Relaxed structures from a DFT study of As on B's site at the coherent twin boundary on (111) in BN (F-43m)

They can include metastable forms and reference structures, such as a clean host or a free molecule. Learned potentials proposed many of the starting structures, and made any amorphous part.

A guest at one site (AsB191N192), relaxed in r2SCAN:
384
Lattice="7.6573 -4.4209 0 0 8.8419 0 0 0 33.382" pbc="T T T"
N 6.381 -2.22 1.527
N 2.553 -0.009 1.527
N 5.105 -0.01 1.526
N 1.276 2.201 1.527
N 3.828 2.201 1.526
N 6.381 2.202 1.526
N 0 4.411 1.527
N 2.552 4.411 1.526
N 5.105 4.411 1.527
N 1.276 6.622 1.526
N 3.829 6.622 1.526
N 0 8.833 1.527
B 3.829 -0.747 2.046
B 6.381 -0.748 2.046
B 0 1.463 2.047
B 2.552 1.463 2.046
B 5.106 1.464 2.044
B 1.276 3.673 2.046
B 3.828 3.674 2.046
B 6.381 3.674 2.046
B 0 5.885 2.045
B 2.551 5.885 2.044
B 5.105 5.884 2.046
B 1.276 8.095 2.046
N 6.382 -0.751 3.606
N 3.83 -0.749 3.605
N 0 1.461 3.608
N 2.553 1.461 3.607
N 5.107 1.462 3.602
N 1.276 3.67 3.606
N 3.827 3.672 3.605
N 6.381 3.673 3.607
N 0 5.882 3.605
N 2.55 5.883 3.602
N 5.104 5.882 3.607
N 1.276 8.093 3.607
B 5.105 -1.488 4.126
B 1.276 0.724 4.127
B 3.833 0.726 4.122
B 6.382 0.722 4.122
B 0 2.933 4.127
B 2.552 2.933 4.126
B 5.104 2.935 4.123
B 1.275 5.143 4.122
B 3.824 5.147 4.122
B 6.382 5.145 4.127
B 0 7.356 4.126
B 2.553 7.356 4.123
N 5.106 -1.49 5.69
N 1.277 0.722 5.69
N 3.838 0.726 5.678
N 6.383 0.717 5.681
N 0 2.931 5.691
N 2.551 2.931 5.69
N 5.102 2.934 5.681
N 1.274 5.138 5.681
N 3.819 5.147 5.678
N 6.38 5.143 5.69
N 0 7.352 5.686
N 2.555 7.355 5.681
B 6.381 -2.227 6.211
B 2.568 -0.007 6.191
B 5.11 -0.017 6.205
B 1.276 2.194 6.211
B 3.831 2.197 6.206
B 6.379 2.187 6.197
B 0 4.403 6.207
B 2.547 4.404 6.205
B 5.089 4.414 6.191
B 1.278 6.608 6.197
B 3.826 6.618 6.206
B 0 8.823 6.214
N 2.587 -0.002 7.732
N 6.371 2.178 7.745
N 5.07 4.419 7.732
N 1.286 6.599 7.745
N 6.382 -2.229 7.779
N 5.115 -0.021 7.77
N 1.275 2.192 7.779
N 3.828 2.196 7.775
N 0 4.403 7.774
N 2.542 4.4 7.77
N 3.829 6.617 7.775
N 0 8.813 7.789
B 1.359 -0.777 8.24
B 6.298 3.644 8.24
B 3.852 -0.752 8.295
B 6.387 -0.753 8.306
B 5.1 1.446 8.299
B 0 1.452 8.294
B 2.557 1.46 8.293
B 1.27 3.668 8.306
B 3.805 3.669 8.295
B 0 5.882 8.288
B 2.557 5.867 8.299
B 5.1 5.881 8.293
N 1.591 -0.845 9.715
N 6.066 3.576 9.715
N 3.898 -0.755 9.889
N 6.394 -0.749 9.893
N 5.084 1.423 9.886
N 0 1.496 9.884
N 2.558 1.457 9.882
N 1.263 3.672 9.893
N 3.759 3.666 9.889
N 2.573 5.844 9.886
N 0 5.893 9.864
N 5.099 5.878 9.882
B 6.369 -2.215 10.43
B 2.646 -0.015 10.385
B 5.126 -0.022 10.421
B 1.288 2.206 10.43
B 3.816 2.196 10.415
B 6.334 2.179 10.393
B 0 4.417 10.414
B 2.531 4.399 10.421
B 5.011 4.406 10.385
B 1.324 6.6 10.393
B 3.841 6.617 10.415
As 0 8.55 10.527
N 3.832 -2.204 11.987
N 6.374 -2.189 12.004
N 2.55 0.007 11.986
N 5.107 0.009 11.993
N 1.284 2.232 12.004
N 3.825 2.217 11.987
N 6.368 2.228 11.991
N 0 4.439 11.987
N 2.55 4.43 11.993
N 5.108 4.428 11.986
N 1.289 6.649 11.991
N 0 0.133 12.33
B 2.557 -1.463 12.515
B 5.1 -1.456 12.52
B 3.829 0.748 12.514
B 6.378 0.752 12.517
B 0 2.969 12.52
B 2.557 2.965 12.52
B 5.101 2.958 12.515
B 1.279 5.173 12.517
B 3.828 5.169 12.514
B 6.358 -3.625 12.61
B 1.299 0.796 12.61
B 0 7.386 12.564
N 6.345 -3.649 14.149
N 2.553 -1.457 14.086
N 5.099 -1.456 14.089
N 1.312 0.772 14.149
N 3.833 0.754 14.086
N 6.383 0.751 14.085
N 0 2.963 14.087
N 2.558 2.965 14.089
N 5.104 2.963 14.086
N 1.275 5.172 14.085
N 3.825 5.175 14.086
N 0 7.37 14.122
B 5.087 -2.923 14.637
B 1.285 -0.721 14.629
B 3.828 -0.718 14.608
B 6.379 -0.721 14.608
B 0 1.498 14.637
B 2.57 1.498 14.637
B 5.107 1.489 14.605
B 1.279 3.7 14.608
B 3.829 3.703 14.608
B 6.372 3.7 14.629
B 0 5.904 14.621
B 2.55 5.91 14.605
N 5.093 -2.926 16.19
N 1.279 -0.723 16.184
N 3.827 -0.72 16.174
N 6.38 -0.722 16.173
N 0 1.493 16.188
N 2.564 1.495 16.19
N 5.107 1.489 16.172
N 1.277 3.699 16.173
N 3.83 3.701 16.174
N 6.378 3.698 16.184
N 0 5.904 16.18
N 2.55 5.91 16.172
B 3.823 -2.193 16.701
B 6.377 -2.193 16.701
B 0 0.015 16.701
B 2.556 0.017 16.701
B 5.105 0.015 16.693
B 1.28 2.228 16.701
B 3.834 2.228 16.701
B 6.381 2.223 16.698
B 0 4.433 16.696
B 2.553 4.436 16.693
B 5.101 4.438 16.701
B 1.276 6.643 16.698
N 3.825 -2.195 18.26
N 6.38 -2.196 18.26
N 0 0.013 18.259
N 2.554 0.014 18.26
N 5.105 0.013 18.256
N 1.278 2.225 18.26
N 3.832 2.225 18.26
N 6.381 2.222 18.258
N 0 4.432 18.257
N 2.552 4.434 18.256
N 5.104 4.435 18.26
N 1.276 6.643 18.258
B 6.38 -3.671 18.778
B 2.551 -1.461 18.779
B 5.103 -1.46 18.777
B 1.277 0.75 18.778
B 6.381 0.748 18.776
B 3.83 0.75 18.777
B 0 2.96 18.778
B 2.554 2.961 18.777
B 5.106 2.96 18.779
B 1.276 5.169 18.776
B 3.827 5.171 18.777
B 0 7.38 18.777
N 6.381 -3.673 20.338
N 2.552 -1.463 20.338
N 5.104 -1.463 20.337
N 1.276 0.748 20.338
N 3.829 0.748 20.337
N 6.381 0.747 20.337
N 0 2.958 20.338
N 2.553 2.958 20.337
N 5.106 2.958 20.338
N 1.276 5.168 20.337
N 3.828 5.168 20.337
N 0 7.378 20.337
B 5.104 -2.937 20.856
B 1.276 -0.727 20.857
B 3.828 -0.727 20.857
B 6.381 -0.727 20.857
B 0 1.484 20.857
B 2.553 1.484 20.856
B 5.105 1.483 20.857
B 1.276 3.694 20.857
B 3.829 3.694 20.857
B 6.381 3.694 20.857
B 0 5.904 20.856
B 2.552 5.904 20.857
N 5.105 -2.94 22.416
N 1.276 -0.729 22.417
N 3.829 -0.729 22.417
N 6.381 -0.729 22.417
N 0 1.481 22.417
N 2.553 1.481 22.416
N 5.105 1.481 22.417
N 1.276 3.692 22.417
N 3.829 3.692 22.417
N 6.381 3.692 22.417
N 0 5.902 22.416
N 2.552 5.902 22.417
B 3.829 -2.203 22.935
B 6.381 -2.203 22.935
B 0 0.007 22.936
B 2.552 0.007 22.935
B 5.105 0.007 22.935
B 1.276 2.218 22.935
B 3.829 2.218 22.935
B 6.381 2.217 22.935
B 0 4.428 22.935
B 2.552 4.428 22.935
B 5.105 4.428 22.935
B 1.276 6.638 22.935
N 3.829 -2.206 24.495
N 6.381 -2.206 24.495
N 0 0.005 24.495
N 2.552 0.005 24.495
N 5.105 0.005 24.495
N 1.276 2.215 24.495
N 3.829 2.215 24.495
N 6.381 2.215 24.495
N 0 4.426 24.495
N 2.552 4.426 24.495
N 5.105 4.426 24.495
N 1.276 6.636 24.495
B 6.381 -3.68 25.018
B 2.552 -1.469 25.018
B 5.105 -1.47 25.018
B 1.276 0.741 25.018
B 3.829 0.741 25.018
B 6.381 0.741 25.018
B 0 2.951 25.018
B 2.552 2.951 25.018
B 5.105 2.951 25.018
B 1.276 5.162 25.018
B 3.829 5.162 25.018
B 0 7.372 25.018
N 6.381 -3.682 26.591
N 2.552 -1.472 26.591
N 5.105 -1.472 26.591
N 1.276 0.739 26.591
N 3.829 0.739 26.591
N 6.381 0.739 26.591
N 0 2.949 26.591
N 2.552 2.949 26.591
N 5.105 2.949 26.591
N 1.276 5.16 26.591
N 3.829 5.16 26.591
N 0 7.37 26.591
B 3.829 -2.209 27.113
B 6.381 -2.209 27.113
B 0 0.001 27.113
B 2.552 0.001 27.113
B 5.105 0.001 27.113
B 1.276 2.212 27.113
B 3.829 2.212 27.113
B 6.381 2.212 27.113
B 0 4.422 27.113
B 2.552 4.422 27.113
B 5.105 4.422 27.113
B 1.276 6.633 27.113
N 6.381 -2.212 28.672
N 2.552 -0.001 28.672
N 5.105 -0.001 28.672
N 1.276 2.209 28.672
N 3.829 2.209 28.672
N 6.381 2.209 28.672
N 0 4.42 28.672
N 2.552 4.42 28.672
N 5.105 4.42 28.672
N 1.276 6.63 28.672
N 3.829 6.63 28.672
N 0 8.841 28.672
B 3.829 -0.739 29.191
B 6.381 -0.739 29.191
B 0 1.472 29.191
B 2.552 1.472 29.191
B 5.105 1.472 29.191
B 1.276 3.682 29.191
B 3.829 3.682 29.191
B 6.381 3.682 29.191
B 0 5.893 29.191
B 2.552 5.893 29.191
B 5.105 5.893 29.191
B 1.276 8.103 29.191
N 3.829 -0.741 30.751
N 6.381 -0.741 30.751
N 0 1.47 30.751
N 2.552 1.47 30.751
N 5.105 1.47 30.751
N 1.276 3.68 30.751
N 3.829 3.68 30.751
N 6.381 3.68 30.751
N 0 5.891 30.751
N 2.552 5.891 30.751
N 5.105 5.891 30.751
N 1.276 8.101 30.751
B 5.105 -1.478 31.27
B 1.276 0.732 31.27
B 3.829 0.732 31.27
B 6.381 0.732 31.27
B 0 2.943 31.27
B 2.552 2.943 31.27
B 5.105 2.943 31.27
B 1.276 5.153 31.27
B 3.829 5.153 31.27
B 6.381 5.153 31.27
B 0 7.364 31.27
B 2.552 7.364 31.27
N 5.105 -1.48 32.83
N 1.276 0.73 32.83
N 3.829 0.73 32.83
N 6.381 0.73 32.83
N 0 2.94 32.83
N 2.552 2.94 32.83
N 5.105 2.941 32.83
N 1.276 5.151 32.83
N 3.828 5.151 32.83
N 6.381 5.151 32.83
N 0 7.362 32.829
N 2.552 7.362 32.83
B 6.381 -2.218 33.349
B 2.552 -0.007 33.349
B 5.105 -0.008 33.349
B 1.276 2.203 33.349
B 3.828 2.203 33.349
B 6.381 2.203 33.348
B 0 4.414 33.349
B 2.552 4.413 33.349
B 5.105 4.414 33.349
B 1.276 6.624 33.348
B 3.829 6.624 33.349
B 0 8.835 33.349

A guest at one site (AsB191N192), relaxed in r2SCAN:
384
Lattice="7.6573 -4.4209 0 0 8.8419 0 0 0 33.382" pbc="T T T"
N 3.819 -2.191 1.507
N 6.381 -2.194 1.518
N 0.002 0.013 1.519
N 2.556 0.016 1.513
N 5.107 0.014 1.521
N 1.279 2.227 1.518
N 3.841 2.23 1.507
N 6.385 2.222 1.516
N 0.002 4.435 1.524
N 2.554 4.435 1.521
N 5.105 4.437 1.513
N 1.276 6.643 1.516
B 5.089 -2.921 2.019
B 1.279 -0.727 2.032
B 3.827 -0.72 2.037
B 6.382 -0.723 2.044
B 0.002 1.488 2.04
B 2.571 1.5 2.019
B 5.112 1.488 2.037
B 1.279 3.698 2.044
B 3.833 3.701 2.037
B 6.381 3.694 2.032
B 0.002 5.908 2.042
B 2.548 5.909 2.037
N 5.07 -2.913 3.557
N 1.286 -0.729 3.591
N 3.828 -0.718 3.605
N 6.381 -0.722 3.61
N 0.001 1.483 3.609
N 2.59 1.508 3.556
N 5.116 1.487 3.604
N 1.279 3.699 3.61
N 3.833 3.703 3.605
N 6.374 3.692 3.591
N 0.001 5.91 3.61
N 2.544 5.908 3.604
B 2.556 -1.464 4.128
B 5.098 -1.451 4.124
B 6.388 0.75 4.136
B 1.349 0.753 4.057
B 3.851 0.755 4.121
B 0.001 2.962 4.13
B 2.563 2.969 4.124
B 5.104 2.957 4.128
B 1.273 5.171 4.136
B 3.81 5.176 4.121
B 6.311 5.174 4.057
B 0.002 7.387 4.121
N 1.56 0.783 5.536
N 6.1 5.204 5.536
N 2.563 -1.474 5.702
N 5.091 -1.445 5.701
N 3.889 0.748 5.703
N 6.393 0.746 5.709
N 5.097 2.947 5.702
N 0.001 2.961 5.686
N 2.569 2.976 5.701
N 1.267 5.167 5.709
N 3.772 5.169 5.703
N 0.001 7.353 5.7
B 3.822 -2.208 6.231
B 6.36 -2.194 6.22
B 2.646 -0.007 6.196
B 5.126 0.012 6.229
B 1.3 2.227 6.22
B 3.838 2.213 6.231
B 6.374 2.213 6.242
B 0.001 4.428 6.227
B 2.535 4.433 6.229
B 5.014 4.414 6.196
B 1.287 6.634 6.242
As 0.002 0.336 6.349
N 6.365 -2.222 7.818
N 2.55 -0.01 7.8
N 5.106 -0.011 7.803
N 1.295 2.199 7.818
N 3.833 2.2 7.803
N 6.376 2.187 7.817
N 0.001 4.404 7.804
N 2.554 4.41 7.803
N 5.11 4.411 7.8
N 1.284 6.608 7.817
N 3.827 6.621 7.803
N 0.001 8.711 8.11
B 3.832 -0.749 8.33
B 6.377 -0.75 8.337
B 2.559 1.463 8.338
B 5.103 1.453 8.334
B 1.284 3.671 8.337
B 3.829 3.672 8.33
B 0.001 5.872 8.341
B 2.557 5.874 8.334
B 5.101 5.884 8.338
B 0.001 1.464 8.382
B 6.357 3.623 8.42
B 1.303 8.044 8.42
N 3.835 -0.753 9.914
N 6.383 -0.749 9.917
N 2.554 1.455 9.92
N 5.103 1.454 9.917
N 1.277 3.672 9.917
N 3.825 3.668 9.914
N 0.001 5.881 9.921
N 2.557 5.875 9.917
N 5.106 5.876 9.92
N 0.001 1.471 9.954
N 6.352 3.653 9.973
N 1.308 8.074 9.973
B 5.107 -0.016 10.44
B 3.828 2.194 10.44
B 0.001 4.407 10.442
B 2.553 4.405 10.44
B 3.832 6.615 10.44
B 6.38 -2.221 10.452
B 2.567 -0.017 10.46
B 1.28 2.2 10.452
B 6.374 2.186 10.462
B 5.093 4.404 10.46
B 1.286 6.607 10.462
B 0.001 8.823 10.472
N 6.379 -2.223 12.011
N 2.561 -0.011 12.016
N 5.107 -0.015 12.005
N 1.281 2.198 12.011
N 3.831 2.197 12.005
N 6.381 2.189 12.016
N 0.001 4.406 12.006
N 2.554 4.406 12.005
N 5.099 4.409 12.016
N 1.279 6.61 12.016
N 3.829 6.618 12.005
N 0.001 8.827 12.02
B 5.105 -1.486 12.528
B 1.281 0.725 12.533
B 3.833 0.725 12.53
B 6.382 0.72 12.53
B 0.001 2.934 12.528
B 2.556 2.935 12.528
B 5.104 2.933 12.531
B 1.278 5.14 12.53
B 3.827 5.146 12.53
B 6.379 5.146 12.533
B 0.001 7.35 12.534
B 2.556 7.354 12.531
N 5.105 -1.485 14.089
N 1.279 0.726 14.091
N 3.832 0.726 14.09
N 6.383 0.723 14.09
N 0.001 2.935 14.089
N 2.555 2.936 14.089
N 5.106 2.935 14.09
N 1.278 5.144 14.09
N 3.828 5.147 14.09
N 6.381 5.147 14.091
N 0.001 7.355 14.092
N 2.554 7.356 14.09
B 3.83 -0.747 14.609
B 6.382 -0.749 14.609
B 0.001 1.463 14.609
B 2.555 1.463 14.609
B 5.107 1.462 14.61
B 1.278 3.672 14.609
B 3.83 3.673 14.609
B 6.382 3.673 14.609
B 0.001 5.881 14.61
B 2.553 5.883 14.61
B 5.105 5.884 14.609
B 1.278 8.094 14.609
N 3.83 -0.746 16.169
N 6.382 -0.747 16.169
N 0.001 1.464 16.169
N 2.554 1.465 16.169
N 5.107 1.464 16.169
N 1.278 3.674 16.169
N 3.83 3.675 16.169
N 6.382 3.675 16.169
N 0.001 5.885 16.169
N 2.553 5.885 16.169
N 5.106 5.886 16.169
N 1.278 8.096 16.169
B 6.382 -2.219 16.688
B 2.554 -0.008 16.688
B 5.106 -0.009 16.688
B 1.278 2.202 16.688
B 3.83 2.202 16.688
B 6.383 2.202 16.688
B 0.001 4.412 16.688
B 2.554 4.412 16.688
B 5.106 4.413 16.688
B 1.278 6.623 16.688
B 3.83 6.623 16.688
B 0.001 8.833 16.688
N 6.382 -2.217 18.248
N 2.554 -0.006 18.248
N 5.106 -0.007 18.248
N 1.278 2.204 18.248
N 3.83 2.204 18.248
N 6.383 2.204 18.248
N 0.001 4.414 18.248
N 2.554 4.414 18.248
N 5.106 4.415 18.248
N 1.278 6.625 18.248
N 3.83 6.625 18.248
N 0.001 8.835 18.248
B 5.106 -1.48 18.767
B 1.278 0.731 18.767
B 3.83 0.731 18.767
B 6.383 0.731 18.767
B 0.001 2.941 18.767
B 2.554 2.941 18.767
B 5.106 2.941 18.767
B 1.278 5.152 18.767
B 3.83 5.152 18.767
B 6.383 5.152 18.767
B 0.001 7.362 18.767
B 2.554 7.362 18.767
N 5.106 -1.477 20.327
N 1.278 0.733 20.327
N 3.83 0.733 20.327
N 6.383 0.733 20.327
N 0.001 2.943 20.327
N 2.554 2.943 20.327
N 5.106 2.944 20.327
N 1.278 5.154 20.327
N 3.83 5.154 20.327
N 6.383 5.154 20.327
N 0.001 7.364 20.327
N 2.554 7.364 20.327
B 3.83 -0.74 20.846
B 6.383 -0.74 20.846
B 0.001 1.47 20.846
B 2.554 1.47 20.846
B 5.106 1.47 20.846
B 1.278 3.681 20.846
B 3.83 3.681 20.846
B 6.383 3.681 20.846
B 0.001 5.891 20.846
B 2.554 5.891 20.846
B 5.106 5.891 20.846
B 1.278 8.102 20.846
N 5.106 -2.948 22.406
N 1.278 -0.738 22.406
N 3.83 -0.738 22.406
N 6.383 -0.738 22.406
N 0.001 1.473 22.406
N 2.554 1.473 22.406
N 5.106 1.473 22.406
N 1.278 3.683 22.406
N 3.83 3.683 22.406
N 6.383 3.683 22.406
N 0.001 5.893 22.406
N 2.554 5.893 22.406
B 3.83 -2.211 22.925
B 6.383 -2.211 22.925
B 0.001 0 22.925
B 2.554 0 22.925
B 5.106 0 22.925
B 1.278 2.21 22.925
B 3.83 2.21 22.925
B 6.383 2.21 22.925
B 0.001 4.42 22.925
B 2.554 4.42 22.925
B 5.106 4.42 22.925
B 1.278 6.631 22.925
N 3.83 -2.209 24.484
N 6.383 -2.209 24.484
N 0.001 0.002 24.484
N 2.554 0.002 24.484
N 5.106 0.002 24.484
N 1.278 2.212 24.484
N 3.83 2.212 24.484
N 6.383 2.212 24.484
N 0.001 4.423 24.484
N 2.554 4.423 24.484
N 5.106 4.423 24.484
N 1.278 6.633 24.484
B 6.383 -3.682 25.008
B 2.554 -1.471 25.008
B 5.106 -1.471 25.008
B 1.278 0.739 25.008
B 3.83 0.739 25.008
B 6.383 0.739 25.008
B 0.001 2.95 25.008
B 2.554 2.95 25.008
B 5.106 2.95 25.008
B 1.278 5.16 25.008
B 3.83 5.16 25.008
B 0.001 7.371 25.008
N 6.383 -3.68 26.58
N 2.554 -1.469 26.58
N 5.106 -1.469 26.58
N 1.278 0.741 26.58
N 3.83 0.741 26.58
N 6.383 0.741 26.58
N 0.001 2.952 26.58
N 2.554 2.952 26.58
N 5.106 2.952 26.58
N 1.278 5.162 26.58
N 3.83 5.162 26.58
N 0.001 7.373 26.58
B 3.83 -2.205 27.102
B 6.383 -2.205 27.102
B 0.001 0.005 27.102
B 2.554 0.005 27.102
B 5.106 0.005 27.102
B 1.278 2.216 27.102
B 3.83 2.216 27.102
B 6.383 2.216 27.102
B 0.001 4.426 27.102
B 2.554 4.426 27.102
B 5.106 4.426 27.102
B 1.278 6.637 27.102
N 3.83 -2.203 28.661
N 6.383 -2.203 28.661
N 0.002 0.008 28.661
N 2.554 0.007 28.661
N 5.106 0.007 28.661
N 1.278 2.218 28.661
N 3.83 2.218 28.661
N 6.383 2.218 28.661
N 0.002 4.428 28.661
N 2.554 4.428 28.661
N 5.106 4.428 28.661
N 1.278 6.639 28.661
B 5.106 -2.939 29.18
B 1.277 -0.729 29.18
B 3.83 -0.729 29.18
B 6.383 -0.729 29.18
B 0.002 1.482 29.18
B 2.554 1.482 29.18
B 5.107 1.481 29.18
B 1.278 3.692 29.18
B 3.83 3.692 29.18
B 6.383 3.692 29.18
B 0.002 5.902 29.18
B 2.554 5.902 29.18
N 5.106 -2.937 30.741
N 1.277 -0.726 30.739
N 3.83 -0.727 30.74
N 6.383 -0.727 30.74
N 0.002 1.484 30.741
N 2.554 1.484 30.74
N 5.107 1.483 30.74
N 1.278 3.694 30.74
N 3.83 3.694 30.74
N 6.383 3.694 30.739
N 0.002 5.904 30.741
N 2.553 5.904 30.74
B 6.383 -3.673 31.259
B 2.553 -1.463 31.258
B 5.106 -1.463 31.26
B 1.278 0.748 31.259
B 3.831 0.747 31.259
B 6.383 0.747 31.26
B 0.002 2.958 31.26
B 2.554 2.958 31.26
B 5.108 2.958 31.258
B 1.277 5.168 31.26
B 3.83 5.168 31.259
B 0.002 7.379 31.259
N 6.383 -3.671 32.82
N 2.551 -1.461 32.815
N 5.105 -1.461 32.82
N 1.277 0.75 32.82
N 3.832 0.749 32.819
N 6.383 0.748 32.821
N 0.002 2.96 32.82
N 2.555 2.96 32.82
N 5.109 2.96 32.815
N 1.277 5.169 32.821
N 3.829 5.17 32.819
N 0.002 7.38 32.819
B 3.825 -2.195 33.334
B 6.383 -2.196 33.34
B 0.002 0.013 33.339
B 2.554 0.013 33.337
B 5.107 0.012 33.34
B 1.277 2.225 33.34
B 3.836 2.226 33.334
B 6.384 2.222 33.337
B 0.002 4.433 33.342
B 2.554 4.433 33.34
B 5.106 4.434 33.337
B 1.276 6.643 33.337
